Relaxed structures: Pm-3m Pd3Sn(100) on Fm-3m Cu(100)

5 cells of Pd3Sn(100) on 13 of Cu(100), with [02-1] along [015]; the film is strained by +1.9% and +1.9% in the plane and −2.1% along its normal. The learned potential PET-MAD placed the film on the substrate, for up to three pairs of terminations. DFT then relaxed up to 6 Å on each side of the interface, with the rest of the substrate held and the rest of the film rigid, and the same atoms of each slab alone.

The interface (91 Cu, 45 Pd and 15 Sn atoms), relaxed in r2SCAN+rVV10:
151
Lattice="-7.5718 -5.0479 0 5.0479 -7.5718 0 0 0 35.84" pbc="T T F"
Cu -2.524 -10.097 6.812
Cu 0 -10.097 6.812
Cu -5.048 -7.573 6.812
Cu -2.524 -7.573 6.812
Cu 0 -7.573 6.812
Cu 2.524 -7.573 6.812
Cu -5.048 -5.049 6.812
Cu -2.524 -5.049 6.812
Cu 0 -5.049 6.812
Cu 2.524 -5.049 6.812
Cu -2.524 -2.525 6.812
Cu 0 -2.525 6.812
Cu 0 -0.001 6.812
Cu -1.263 -11.359 8.53
Cu -3.787 -8.835 8.53
Cu -1.263 -8.835 8.53
Cu 1.261 -8.835 8.53
Cu -6.31 -6.311 8.53
Cu -3.787 -6.311 8.53
Cu -1.263 -6.311 8.53
Cu 1.261 -6.311 8.53
Cu 3.785 -6.311 8.53
Cu -3.787 -3.787 8.53
Cu -1.263 -3.787 8.53
Cu 1.261 -3.787 8.53
Cu -1.263 -1.263 8.53
Cu -2.523 -10.095 10.308
Cu 0.001 -10.095 10.308
Cu -5.047 -7.571 10.308
Cu -2.523 -7.571 10.308
Cu 0.001 -7.571 10.308
Cu 2.525 -7.571 10.308
Cu -7.571 -5.047 10.308
Cu -5.047 -5.047 10.308
Cu -2.523 -5.047 10.308
Cu 0.001 -5.047 10.308
Cu 2.525 -5.047 10.308
Cu -2.523 -2.523 10.308
Cu 0.001 -2.523 10.308
Cu -1.262 -11.358 12.062
Cu -3.786 -8.834 12.062
Cu -1.262 -8.834 12.062
Cu 1.262 -8.834 12.062
Cu -6.31 -6.31 12.062
Cu -3.786 -6.31 12.062
Cu -1.262 -6.31 12.062
Cu 1.262 -6.31 12.062
Cu 3.786 -6.31 12.062
Cu -3.786 -3.786 12.062
Cu -1.262 -3.786 12.062
Cu 1.262 -3.786 12.062
Cu -1.262 -1.262 12.062
Cu -2.561 -10.074 13.815
Cu 0.002 -10.095 13.817
Cu -2.546 -7.551 13.831
Cu 0.019 -7.537 13.821
Cu 2.542 -7.544 13.828
Cu -5.065 -5.082 13.819
Cu -2.498 -5.07 13.831
Cu -2.487 -2.544 13.816
Cu -0.021 -0.027 13.826
Cu -5.076 -7.59 13.855
Cu 0.027 -5.031 13.857
Cu 2.509 -5.021 13.865
Cu 0.012 -2.552 13.864
Cu -1.326 -11.366 15.484
Cu -1.272 -8.775 15.497
Cu 1.326 -8.825 15.494
Cu -3.767 -3.848 15.496
Cu -6.352 -6.346 15.647
Cu -3.842 -6.327 15.602
Cu -1.204 -6.296 15.607
Cu 3.771 -6.263 15.604
Cu -1.252 -1.303 15.605
Cu -3.813 -8.788 15.655
Cu 1.298 -6.275 15.658
Cu -1.234 -3.833 15.662
Cu 1.26 -3.786 15.781
Cu 0.004 -10.106 17.023
Cu -2.382 -9.965 17.32
Cu 0.151 -7.729 17.337
Cu 2.586 -7.644 17.313
Cu -2.433 -7.511 17.309
Cu 4.988 -7.485 17.307
Cu -2.62 -5.123 17.32
Cu -5.199 -4.909 17.312
Cu -2.659 -2.656 17.326
Cu -5.093 -7.388 17.533
Cu 0.037 -5.228 17.544
Cu 2.71 -4.987 17.543
Cu -0.186 -2.563 17.539
Pd 1.253 -3.769 19.337
Pd -2.96 -11.055 19.421
Pd -0.032 -10.047 19.412
Pd -3.559 -8.272 19.377
Pd -0.96 -7.167 19.425
Pd 1.756 -6.511 19.353
Pd -6.832 -6.075 19.36
Pd -4.124 -5.382 19.437
Pd -1.511 -4.295 19.369
Pd -2.129 -1.53 19.428
Sn -1.799 -9.113 21.231
Sn -3.287 -3.446 21.217
Pd 0.96 -8.287 21.312
Sn -5.246 -7.098 21.286
Sn 0.172 -5.475 21.287
Pd 2.947 -4.831 21.343
Pd -6.042 -4.272 21.305
Pd -0.451 -2.698 21.344
Sn 3.772 -7.551 21.371
Pd -2.539 -6.284 21.406
Pd -0.014 -10.071 23.25
Pd -2.782 -10.823 23.252
Pd -3.544 -8.075 23.259
Pd -0.771 -7.302 23.268
Pd 1.986 -6.552 23.276
Pd -4.31 -5.265 23.264
Pd -1.536 -4.494 23.257
Pd 1.246 -3.761 23.279
Pd -2.298 -1.748 23.251
Pd 0.511 -0.97 23.272
Sn -1.781 -9.063 25.163
Pd 0.992 -8.302 25.202
Sn 3.772 -7.549 25.163
Sn -5.314 -7.044 25.163
Pd -2.541 -6.283 25.202
Sn 0.238 -5.53 25.163
Pd 3.011 -4.768 25.202
Pd -6.075 -4.264 25.202
Sn -3.295 -3.51 25.163
Pd -0.522 -2.749 25.202
Pd -2.791 -10.828 27.143
Pd -0.012 -10.071 27.143
Pd -3.545 -8.052 27.143
Pd -0.772 -7.295 27.143
Pd 2.007 -6.538 27.143
Pd -4.305 -5.276 27.143
Pd -1.526 -4.518 27.143
Pd 1.247 -3.761 27.143
Pd -2.286 -1.742 27.143
Pd 0.493 -0.985 27.143
Sn -1.78 -9.062 29.023
Pd 0.997 -8.298 29.048
Sn 3.772 -7.548 29.023
Sn -5.314 -7.043 29.023
Pd -2.536 -6.279 29.048
Sn 0.239 -5.529 29.023
Pd 3.017 -4.765 29.048
Pd -6.07 -4.26 29.048
Sn -3.294 -3.51 29.023
Pd -0.517 -2.746 29.048

The strained slab of Pm-3m Pd3Sn(100) alone (45 Pd and 15 Sn atoms), relaxed in r2SCAN+rVV10:
60
Lattice="-7.5718 -5.0479 0 5.0479 -7.5718 0 0 0 23.04" pbc="T T F"
Pd -2.792 -10.829 6.737
Pd -0.015 -10.07 6.739
Pd -3.548 -8.052 6.738
Pd -0.773 -7.295 6.74
Pd 2.003 -6.537 6.738
Pd -4.308 -5.275 6.739
Pd -1.53 -4.52 6.737
Pd 1.247 -3.761 6.738
Pd -2.286 -1.742 6.739
Pd 0.49 -0.986 6.741
Sn -1.782 -9.063 8.501
Sn 3.77 -7.547 8.501
Sn -5.315 -7.043 8.501
Sn 0.237 -5.528 8.501
Sn -3.296 -3.51 8.5
Pd 0.995 -8.304 8.62
Pd -2.541 -6.284 8.62
Pd 3.014 -4.771 8.619
Pd -6.074 -4.264 8.619
Pd -0.521 -2.754 8.619
Pd -2.792 -10.828 10.528
Pd -0.015 -10.072 10.528
Pd -3.548 -8.053 10.528
Pd -0.773 -7.295 10.526
Pd 2.006 -6.539 10.528
Pd -4.309 -5.277 10.528
Pd -1.531 -4.519 10.529
Pd 1.245 -3.763 10.528
Pd -2.288 -1.744 10.528
Pd 0.488 -0.986 10.526
Sn -1.781 -9.065 12.419
Sn 3.772 -7.551 12.419
Sn -5.315 -7.046 12.419
Sn 0.238 -5.532 12.419
Sn -3.296 -3.512 12.419
Pd 0.992 -8.304 12.459
Pd -2.542 -6.285 12.459
Pd 3.011 -4.77 12.459
Pd -6.075 -4.266 12.459
Pd -0.522 -2.751 12.459
Pd -2.791 -10.83 14.399
Pd -0.012 -10.073 14.4
Pd -3.546 -8.054 14.4
Pd -0.772 -7.297 14.399
Pd 2.007 -6.539 14.4
Pd -4.306 -5.277 14.399
Pd -1.526 -4.52 14.4
Pd 1.247 -3.763 14.399
Pd -2.287 -1.744 14.399
Pd 0.493 -0.987 14.4
Sn -1.78 -9.064 16.279
Pd 0.997 -8.3 16.304
Sn 3.772 -7.55 16.279
Sn -5.314 -7.045 16.279
Pd -2.537 -6.281 16.304
Sn 0.239 -5.531 16.279
Pd 3.016 -4.767 16.304
Pd -6.07 -4.262 16.304
Sn -3.295 -3.512 16.279
Pd -0.517 -2.748 16.304

The interface (91 Cu, 45 Pd and 15 Sn atoms), relaxed in r2SCAN+rVV10:
151
Lattice="-7.5718 -5.0479 0 5.0479 -7.5718 0 0 0 35.84" pbc="T T F"
Cu -2.524 -10.097 6.756
Cu 0 -10.097 6.756
Cu -5.048 -7.573 6.756
Cu -2.524 -7.573 6.756
Cu 0 -7.573 6.756
Cu 2.524 -7.573 6.756
Cu -5.048 -5.049 6.756
Cu -2.524 -5.049 6.756
Cu 0 -5.049 6.756
Cu 2.524 -5.049 6.756
Cu -2.524 -2.525 6.756
Cu 0 -2.525 6.756
Cu 0 -0.001 6.756
Cu -1.263 -11.359 8.475
Cu -3.787 -8.835 8.475
Cu -1.263 -8.835 8.475
Cu 1.261 -8.835 8.475
Cu -6.31 -6.311 8.475
Cu -3.787 -6.311 8.475
Cu -1.263 -6.311 8.475
Cu 1.261 -6.311 8.475
Cu 3.785 -6.311 8.475
Cu -3.787 -3.787 8.475
Cu -1.263 -3.787 8.475
Cu 1.261 -3.787 8.475
Cu -1.263 -1.263 8.475
Cu -2.523 -10.095 10.252
Cu 0.001 -10.095 10.252
Cu -5.047 -7.571 10.252
Cu -2.523 -7.571 10.252
Cu 0.001 -7.571 10.252
Cu 2.525 -7.571 10.252
Cu -7.571 -5.047 10.252
Cu -5.047 -5.047 10.252
Cu -2.523 -5.047 10.252
Cu 0.001 -5.047 10.252
Cu 2.525 -5.047 10.252
Cu -2.523 -2.523 10.252
Cu 0.001 -2.523 10.252
Cu -1.262 -11.358 12.006
Cu -3.786 -8.834 12.006
Cu -1.262 -8.834 12.006
Cu 1.262 -8.834 12.006
Cu -6.31 -6.31 12.006
Cu -3.786 -6.31 12.006
Cu -1.262 -6.31 12.006
Cu 1.262 -6.31 12.006
Cu 3.786 -6.31 12.006
Cu -3.786 -3.786 12.006
Cu -1.262 -3.786 12.006
Cu 1.262 -3.786 12.006
Cu -1.262 -1.262 12.006
Cu -2.513 -10.117 13.801
Cu -0.022 -10.106 13.799
Cu -5.032 -7.558 13.778
Cu -2.54 -7.587 13.778
Cu -0.009 -7.598 13.763
Cu 2.539 -7.587 13.778
Cu 2.552 -5.059 13.763
Cu -7.55 -5.035 13.8
Cu -5.059 -5.026 13.799
Cu -2.55 -5.038 13.761
Cu 0.002 -5.049 13.762
Cu -2.537 -2.507 13.777
Cu 0.012 -2.497 13.762
Cu -1.293 -6.32 15.473
Cu 1.273 -6.343 15.477
Cu -1.268 -3.754 15.469
Cu 1.295 -3.779 15.473
Cu -3.776 -8.865 15.568
Cu -1.293 -8.858 15.582
Cu 1.233 -8.843 15.565
Cu -6.279 -6.283 15.579
Cu -3.796 -6.279 15.563
Cu 3.813 -6.34 15.584
Cu -3.81 -3.754 15.577
Cu -1.229 -1.251 15.566
Cu -1.261 -11.356 15.701
Cu -0.001 -5.048 17.119
Cu -0.073 -7.481 17.248
Cu -2.432 -4.976 17.239
Cu 0.071 -2.617 17.245
Cu -5.022 -7.603 17.294
Cu 2.494 -7.609 17.302
Cu -2.561 -7.533 17.301
Cu 2.432 -5.121 17.254
Cu -2.486 -2.497 17.293
Cu -2.628 -10.113 17.461
Cu -0.014 -9.987 17.456
Cu -4.936 -5.023 17.456
Cu 0.03 -0.106 17.46
Pd -1.249 -11.345 19.408
Pd -4.5 -9.075 19.427
Pd 1.006 -8.071 19.44
Pd -3.034 -6.026 19.437
Pd -0.995 -1.964 19.423
Sn 3.553 -6.817 19.548
Sn -1.778 -8.574 19.553
Sn -5.761 -6.538 19.555
Sn 0.016 -5.035 19.594
Sn -3.531 -3.228 19.56
Pd -0.978 -6.809 21.366
Pd 1.794 -6.021 21.367
Pd -1.761 -4.038 21.36
Pd 1.005 -3.253 21.36
Pd -2.97 -10.277 21.47
Pd -0.188 -9.62 21.473
Pd -4.575 -4.831 21.472
Pd 0.21 -0.443 21.469
Pd 2.536 -8.818 21.594
Pd -3.774 -7.553 21.593
Pd -1.25 -11.341 23.399
Pd 0.73 -7.754 23.378
Sn 3.541 -7.036 23.45
Sn -5.555 -6.551 23.449
Pd -2.709 -5.745 23.376
Sn 0.013 -5.03 23.421
Pd 2.737 -4.313 23.377
Sn -3.514 -3.026 23.45
Pd -0.702 -2.308 23.375
Sn -1.993 -8.558 23.45
Pd -3.015 -10.332 25.346
Pd -0.24 -9.572 25.346
Pd 2.538 -8.817 25.346
Pd -3.773 -7.553 25.346
Pd -0.996 -6.798 25.346
Pd 1.779 -6.039 25.346
Pd -4.529 -4.779 25.346
Pd -1.754 -4.019 25.346
Pd 1.023 -3.264 25.346
Pd 0.265 -0.486 25.346
Pd -1.246 -11.339 27.252
Sn -2.006 -8.565 27.338
Pd 0.773 -7.805 27.252
Sn 3.547 -7.051 27.338
Sn -5.54 -6.546 27.338
Pd -2.761 -5.786 27.252
Sn 0.013 -5.032 27.338
Pd 2.792 -4.272 27.252
Sn -3.52 -3.013 27.338
Pd -0.742 -2.253 27.252
Pd -3.015 -10.331 29.122
Pd -0.236 -9.57 29.121
Pd 2.538 -8.817 29.122
Pd -3.77 -7.551 29.121
Pd -0.996 -6.798 29.122
Pd 1.783 -6.037 29.121
Pd -4.529 -4.779 29.122
Pd -1.751 -4.018 29.121
Pd 1.023 -3.264 29.122
Pd 0.268 -0.484 29.121

The strained slab of Pm-3m Pd3Sn(100) alone (45 Pd and 15 Sn atoms), relaxed in r2SCAN+rVV10:
60
Lattice="-7.5718 -5.0479 0 5.0479 -7.5718 0 0 0 23.04" pbc="T T F"
Pd -1.245 -11.342 6.716
Pd 0.774 -7.808 6.716
Pd -2.76 -5.789 6.716
Pd 2.793 -4.275 6.716
Pd -0.741 -2.256 6.716
Sn -2.003 -8.566 6.821
Sn 3.55 -7.051 6.821
Sn -5.536 -6.547 6.821
Sn 0.016 -5.032 6.821
Sn -3.517 -3.013 6.821
Pd -3.012 -10.333 8.646
Pd -0.236 -9.575 8.646
Pd 2.54 -8.818 8.646
Pd -3.77 -7.556 8.646
Pd -0.993 -6.799 8.646
Pd 1.783 -6.042 8.646
Pd -4.527 -4.78 8.646
Pd -1.75 -4.022 8.646
Pd 1.026 -3.266 8.646
Pd 0.269 -0.489 8.646
Pd -1.245 -11.342 10.541
Pd 0.774 -7.809 10.541
Pd -2.76 -5.789 10.541
Pd 2.793 -4.275 10.541
Pd -0.74 -2.256 10.541
Sn -2.003 -8.566 10.673
Sn 3.549 -7.052 10.673
Sn -5.537 -6.547 10.673
Sn 0.016 -5.032 10.673
Sn -3.518 -3.013 10.673
Pd -3.012 -10.334 12.526
Pd -0.237 -9.574 12.526
Pd 2.541 -8.819 12.526
Pd -3.771 -7.555 12.526
Pd -0.993 -6.8 12.526
Pd 1.782 -6.041 12.526
Pd -4.527 -4.781 12.526
Pd -1.752 -4.022 12.526
Pd 1.026 -3.267 12.526
Pd 0.268 -0.488 12.526
Pd -1.244 -11.341 14.433
Pd 0.776 -7.808 14.433
Pd -2.758 -5.788 14.433
Pd 2.795 -4.274 14.433
Pd -0.739 -2.255 14.433
Sn -2.003 -8.567 14.518
Sn 3.55 -7.053 14.518
Sn -5.537 -6.548 14.518
Sn 0.016 -5.034 14.518
Sn -3.517 -3.015 14.518
Pd -3.012 -10.334 16.302
Pd -0.233 -9.573 16.301
Pd 2.541 -8.819 16.302
Pd -3.767 -7.553 16.301
Pd -0.993 -6.8 16.302
Pd 1.786 -6.039 16.301
Pd -4.527 -4.781 16.302
Pd -1.748 -4.02 16.301
Pd 1.026 -3.267 16.302
Pd 0.271 -0.486 16.301
